Relaxed structures from a DFT study of C on O's site next to C on O's site in HfO2 (P21/c); at a 4-fold site of O and a 3-fold site of O

They can include metastable forms, forms that only their symmetry keeps from distorting, and reference structures, such as a clean host or a free molecule. Many lattices were held, and may come from another functional. Learned potentials proposed many of the starting structures, and made any amorphous part.

A supercell with the defect (2 C, 32 Hf and 62 O atoms), relaxed in r2SCAN:
96
Lattice="1.7293 0 -10.4475 9.3624 0 5.2101 -5.1136 -10.3633 0.0068" pbc="T T T"
O -1.329 -8.608 -9.61
Hf 0.418 -2.329 -9.406
Hf -2.488 -10.129 -8.907
O -0.743 -5.956 -8.815
O 4.345 -0.861 -8.642
O 1.158 -3.751 -8.042
O 1.034 -9.015 -7.911
O 1.606 -6.495 -7.825
O 1.567 -1.291 -7.725
O 3.373 -4.309 -7.053
O -1.71 -9.459 -6.99
Hf 0.043 -5.198 -6.989
Hf 5.068 -5.416 -6.758
Hf 5.112 -0.224 -6.727
Hf -2.847 -7.964 -6.256
Hf 2.128 -7.995 -6.309
Hf 2.224 -2.78 -6.327
Hf 7.291 -2.807 -6.308
O 3.838 -6.883 -6.032
O 3.922 -1.712 -6.019
C -0.736 -6.911 -5.915
O 0.639 -3.855 -5.395
O 0.627 -9.223 -5.256
O 5.715 -9.101 -5.337
C 0.454 -6.505 -5.333
O 5.723 -3.946 -5.341
O 6.192 -6.453 -5.137
O 6.237 -1.314 -5.099
O 1.111 -1.241 -5.123
O -2.295 -8.649 -4.352
O 2.894 -8.613 -4.417
O 2.919 -3.483 -4.428
O 8.04 -3.418 -4.41
Hf -0.469 -2.379 -4.167
Hf 4.636 -7.566 -4.139
Hf 4.637 -2.385 -4.126
Hf -0.576 -7.678 -3.873
Hf -3.392 -10.19 -3.673
Hf 1.764 -10.176 -3.686
Hf 1.689 -4.999 -3.746
Hf 6.839 -4.962 -3.747
O 8.631 -0.83 -3.455
O 3.427 -6.068 -3.445
O 3.475 -0.869 -3.41
O -1.706 -6.08 -3.346
O 0.165 -3.878 -2.773
O 5.328 -9.006 -2.718
O 5.268 -3.853 -2.736
O 0.223 -9.117 -2.612
O 0.684 -6.533 -2.462
O 5.793 -6.503 -2.516
O 0.657 -1.361 -2.512
O 5.789 -1.359 -2.5
O 2.47 -4.332 -1.861
O -2.625 -9.529 -1.766
O 2.535 -9.486 -1.803
O 7.568 -4.327 -1.841
Hf 4.215 -5.396 -1.555
Hf -0.899 -5.398 -1.51
Hf 4.222 -0.236 -1.497
Hf 9.36 -0.197 -1.538
Hf 1.353 -7.999 -1.05
Hf 1.33 -2.821 -1.119
Hf 6.425 -2.816 -1.097
O -2.032 -6.967 -0.841
O 3.066 -6.9 -0.803
O 3.052 -1.751 -0.82
O 8.158 -1.728 -0.845
O -0.23 -3.911 -0.151
O -0.242 -9.112 -0.062
O 4.866 -9.09 -0.132
O 4.852 -3.93 -0.123
O 0.258 -6.43 0.082
O 5.407 -6.426 0.094
O 5.358 -1.258 0.115
O 0.259 -1.23 0.09
O 2.082 -8.626 0.832
O 2.089 -3.455 0.768
O 7.174 -3.464 0.797
Hf 3.831 -7.563 1.073
Hf -1.31 -7.543 1.085
Hf 3.789 -2.37 1.084
Hf 0.888 -10.139 1.541
Hf 0.945 -4.974 1.471
Hf 5.99 -4.957 1.536
O 2.66 -6.033 1.773
O 7.732 -0.847 1.774
O 4.431 -9.041 2.505
O 4.429 -3.838 2.502
O 4.924 -6.531 2.719
O 4.935 -1.325 2.724
O 1.613 -9.486 3.434
O 6.733 -4.322 3.44
Hf 8.465 -0.205 3.679
Hf 5.576 -7.997 4.137
O 7.298 -1.721 4.373

A supercell with the defect (2 C, 32 Hf and 62 O atoms), relaxed in HSE06:
96
Lattice="1.7293 0 -10.4475 9.3624 0 5.2101 -5.1136 -10.3633 0.0068" pbc="T T T"
O -1.316 -8.631 -9.632
Hf 0.412 -2.33 -9.404
Hf -2.485 -10.128 -8.906
O -0.759 -5.983 -8.784
O 4.33 -0.882 -8.622
O 1.162 -3.755 -8.047
O 1.045 -9.016 -7.921
O 1.598 -6.492 -7.82
O 1.555 -1.289 -7.716
O 3.386 -4.289 -7.072
O -1.7 -9.44 -7.011
Hf 0.044 -5.203 -6.981
Hf 5.061 -5.417 -6.756
Hf 5.105 -0.225 -6.729
Hf -2.849 -7.97 -6.256
Hf 2.133 -8.001 -6.314
Hf 2.228 -2.78 -6.328
Hf 7.295 -2.808 -6.308
O 3.823 -6.863 -6.012
O 3.908 -1.692 -5.996
C -0.746 -6.896 -5.899
O 0.652 -3.847 -5.401
O 0.647 -9.225 -5.273
O 5.726 -9.099 -5.345
C 0.447 -6.501 -5.322
O 5.736 -3.947 -5.349
O 6.179 -6.455 -5.128
O 6.226 -1.32 -5.091
O 1.098 -1.238 -5.114
O -2.276 -8.677 -4.377
O 2.909 -8.635 -4.438
O 2.933 -3.501 -4.449
O 8.054 -3.441 -4.434
Hf -0.473 -2.377 -4.167
Hf 4.63 -7.564 -4.14
Hf 4.635 -2.386 -4.125
Hf -0.581 -7.676 -3.872
Hf -3.387 -10.19 -3.672
Hf 1.769 -10.175 -3.69
Hf 1.696 -4.992 -3.744
Hf 6.845 -4.961 -3.745
O 3.415 -6.086 -3.424
O 3.461 -0.893 -3.387
O 8.616 -0.854 -3.434
O -1.72 -6.1 -3.327
O 0.176 -3.878 -2.781
O 5.336 -9.009 -2.727
O 5.277 -3.857 -2.744
O 0.231 -9.12 -2.624
O 0.67 -6.531 -2.453
O 5.782 -6.502 -2.506
O 0.648 -1.358 -2.502
O 5.778 -1.358 -2.492
O 2.482 -4.312 -1.881
O 7.583 -4.3 -1.863
O -2.607 -9.504 -1.788
O 2.545 -9.466 -1.825
Hf 4.212 -5.396 -1.555
Hf -0.903 -5.398 -1.511
Hf 4.22 -0.236 -1.498
Hf 9.353 -0.197 -1.537
Hf 1.358 -7.999 -1.051
Hf 1.335 -2.82 -1.118
Hf 6.43 -2.817 -1.098
O -2.047 -6.942 -0.818
O 3.055 -6.88 -0.783
O 3.037 -1.727 -0.797
O 8.145 -1.708 -0.824
O -0.219 -3.91 -0.159
O -0.228 -9.109 -0.072
O 4.875 -9.085 -0.14
O 4.863 -3.928 -0.131
O 0.247 -6.431 0.089
O 5.399 -6.43 0.103
O 5.345 -1.259 0.122
O 0.245 -1.231 0.1
O 2.103 -3.477 0.747
O 2.095 -8.645 0.811
O 7.186 -3.482 0.777
Hf 3.826 -7.561 1.074
Hf -1.314 -7.541 1.083
Hf 3.783 -2.369 1.084
Hf 0.892 -10.138 1.539
Hf 0.947 -4.974 1.472
Hf 5.995 -4.955 1.536
O 2.645 -6.052 1.793
O 7.72 -0.865 1.793
O 4.443 -9.044 2.497
O 4.44 -3.839 2.494
O 4.911 -6.528 2.728
O 4.923 -1.322 2.731
O 1.625 -9.468 3.412
O 6.747 -4.299 3.416
Hf 8.461 -0.206 3.68
Hf 5.579 -7.997 4.137
O 7.284 -1.701 4.393

A supercell with the defect (2 C, 32 Hf and 62 O atoms), relaxed in PBEsol:
96
Lattice="1.7293 0 -10.4475 9.3624 0 5.2101 -5.1136 -10.3633 0.0068" pbc="T T T"
O -1.328 -8.608 -9.611
Hf 0.419 -2.323 -9.405
Hf -2.491 -10.124 -8.907
O -0.747 -5.953 -8.82
O 4.343 -0.86 -8.639
O 1.161 -3.75 -8.04
O 1.034 -9.015 -7.909
O 1.605 -6.496 -7.825
O 1.567 -1.293 -7.727
O 3.375 -4.311 -7.054
O -1.706 -9.459 -6.989
Hf 0.042 -5.2 -6.996
Hf 5.07 -5.421 -6.758
Hf 5.116 -0.228 -6.726
Hf -2.842 -7.964 -6.257
Hf 2.125 -7.996 -6.306
Hf 2.223 -2.787 -6.326
Hf 7.289 -2.811 -6.309
O 3.838 -6.884 -6.031
O 3.92 -1.713 -6.018
C -0.734 -6.919 -5.918
O 0.636 -3.863 -5.393
O 0.625 -9.217 -5.253
O 5.716 -9.102 -5.334
C 0.456 -6.504 -5.334
O 5.722 -3.945 -5.341
O 6.192 -6.452 -5.14
O 6.235 -1.31 -5.1
O 1.11 -1.243 -5.125
O 2.896 -8.613 -4.417
O 2.919 -3.484 -4.429
O 8.04 -3.416 -4.41
O -2.298 -8.641 -4.348
Hf -0.468 -2.376 -4.166
Hf 4.639 -7.561 -4.138
Hf 4.637 -2.38 -4.126
Hf -0.576 -7.676 -3.869
Hf 1.684 -5.001 -3.751
Hf -3.397 -10.186 -3.675
Hf 1.763 -10.17 -3.685
Hf 6.834 -4.957 -3.749
O 8.63 -0.829 -3.453
O 3.426 -6.067 -3.444
O 3.472 -0.866 -3.41
O -1.703 -6.077 -3.349
O 0.166 -3.877 -2.771
O 5.331 -9.004 -2.714
O 5.268 -3.85 -2.734
O 0.224 -9.117 -2.609
O 0.685 -6.533 -2.462
O 5.791 -6.503 -2.519
O 0.656 -1.362 -2.513
O 5.787 -1.358 -2.501
O 2.471 -4.335 -1.864
O -2.624 -9.531 -1.767
O 2.537 -9.486 -1.803
O 7.566 -4.333 -1.84
Hf 4.217 -5.401 -1.555
Hf -0.896 -5.402 -1.51
Hf 4.223 -0.241 -1.496
Hf 9.362 -0.202 -1.536
Hf 1.329 -2.828 -1.121
Hf 6.422 -2.82 -1.098
Hf 1.351 -8.004 -1.048
O -2.032 -6.968 -0.841
O 3.064 -6.901 -0.802
O 3.05 -1.752 -0.819
O 8.157 -1.73 -0.845
O -0.242 -9.113 -0.06
O 4.869 -9.092 -0.129
O -0.229 -3.913 -0.148
O 4.852 -3.931 -0.121
O 0.257 -6.43 0.082
O 5.406 -6.424 0.091
O 5.359 -1.257 0.113
O 0.259 -1.228 0.088
O 2.085 -8.626 0.832
O 2.092 -3.455 0.766
O 7.175 -3.463 0.795
Hf 3.835 -7.56 1.072
Hf -1.309 -7.539 1.087
Hf 3.791 -2.365 1.085
Hf 0.886 -10.133 1.542
Hf 0.944 -4.97 1.47
Hf 5.988 -4.952 1.534
O 2.659 -6.034 1.773
O 7.73 -0.847 1.775
O 4.43 -9.04 2.508
O 4.429 -3.837 2.504
O 4.926 -6.532 2.717
O 4.936 -1.327 2.723
O 1.614 -9.486 3.435
O 6.735 -4.322 3.437
Hf 8.467 -0.209 3.68
Hf 5.574 -8.002 4.136
O 7.295 -1.722 4.374

A supercell with the defect (2 C, 32 Hf and 62 O atoms), relaxed in RPBE:
96
Lattice="1.7293 0 -10.4475 9.3624 0 5.2101 -5.1136 -10.3633 0.0068" pbc="T T T"
O -1.356 -8.562 -9.571
Hf 0.423 -2.326 -9.409
Hf -2.491 -10.127 -8.908
O -0.717 -5.912 -8.868
O 4.374 -0.817 -8.681
O 1.15 -3.744 -8.033
O 1.017 -9.008 -7.895
O 1.62 -6.501 -7.831
O 1.586 -1.297 -7.737
O -1.73 -9.491 -6.951
Hf 0.035 -5.198 -6.999
O 3.348 -4.35 -7.017
Hf 5.073 -5.418 -6.761
Hf 5.119 -0.222 -6.725
Hf 2.117 -7.983 -6.298
Hf -2.829 -7.948 -6.254
Hf 2.221 -2.785 -6.324
Hf 7.288 -2.807 -6.304
O 3.861 -6.921 -6.068
O 3.948 -1.753 -6.059
C -0.716 -6.944 -5.945
O 0.622 -3.878 -5.386
O 5.699 -9.104 -5.326
C 0.465 -6.51 -5.346
O 5.705 -3.948 -5.331
O 0.595 -9.219 -5.231
O 6.207 -6.449 -5.149
O 6.251 -1.303 -5.108
O 1.127 -1.243 -5.134
O 2.852 -8.558 -4.369
O 2.89 -3.447 -4.389
O 8.012 -3.373 -4.36
O -2.333 -8.587 -4.303
Hf -0.465 -2.382 -4.168
Hf 4.639 -7.567 -4.138
Hf 4.635 -2.384 -4.127
Hf -0.568 -7.678 -3.875
Hf 1.676 -5.018 -3.758
Hf -3.396 -10.188 -3.675
Hf 1.761 -10.176 -3.679
Hf 6.832 -4.963 -3.748
O 3.454 -6.025 -3.489
O 3.503 -0.819 -3.453
O 8.665 -0.777 -3.502
O -1.672 -6.034 -3.387
O 0.15 -3.876 -2.765
O 5.318 -9 -2.705
O 5.255 -3.846 -2.726
O 0.21 -9.111 -2.593
O 0.707 -6.539 -2.477
O 5.808 -6.509 -2.529
O 0.671 -1.368 -2.526
O 5.802 -1.362 -2.509
O 2.51 -9.534 -1.758
O 2.443 -4.377 -1.827
O 7.534 -4.392 -1.793
O -2.661 -9.582 -1.72
Hf 4.216 -5.395 -1.557
Hf -0.898 -5.398 -1.511
Hf 4.222 -0.238 -1.492
Hf 9.37 -0.196 -1.54
Hf 1.328 -2.825 -1.123
Hf 6.423 -2.818 -1.097
Hf 1.35 -8.002 -1.045
O -1.998 -7.019 -0.888
O 3.083 -1.8 -0.864
O 8.189 -1.776 -0.892
O 3.091 -6.943 -0.844
O 4.861 -9.098 -0.123
O -0.244 -3.914 -0.141
O 4.837 -3.935 -0.111
O -0.259 -9.121 -0.045
O 0.272 -6.427 0.073
O 5.418 -6.415 0.08
O 5.378 -1.255 0.106
O 0.277 -1.223 0.077
O 2.063 -3.411 0.805
O 7.148 -3.424 0.836
O 2.059 -8.588 0.872
Hf 3.839 -7.566 1.068
Hf -1.308 -7.545 1.088
Hf 3.795 -2.37 1.083
Hf 0.886 -10.138 1.548
Hf 0.944 -4.973 1.469
Hf 5.986 -4.958 1.537
O 2.69 -5.994 1.732
O 7.757 -0.81 1.736
O 4.414 -9.036 2.515
O 4.414 -3.832 2.515
O 4.942 -6.537 2.708
O 4.951 -1.331 2.716
O 1.584 -9.524 3.48
O 6.701 -4.37 3.488
Hf 8.467 -0.204 3.679
Hf 5.575 -7.998 4.136
O 7.325 -1.767 4.331
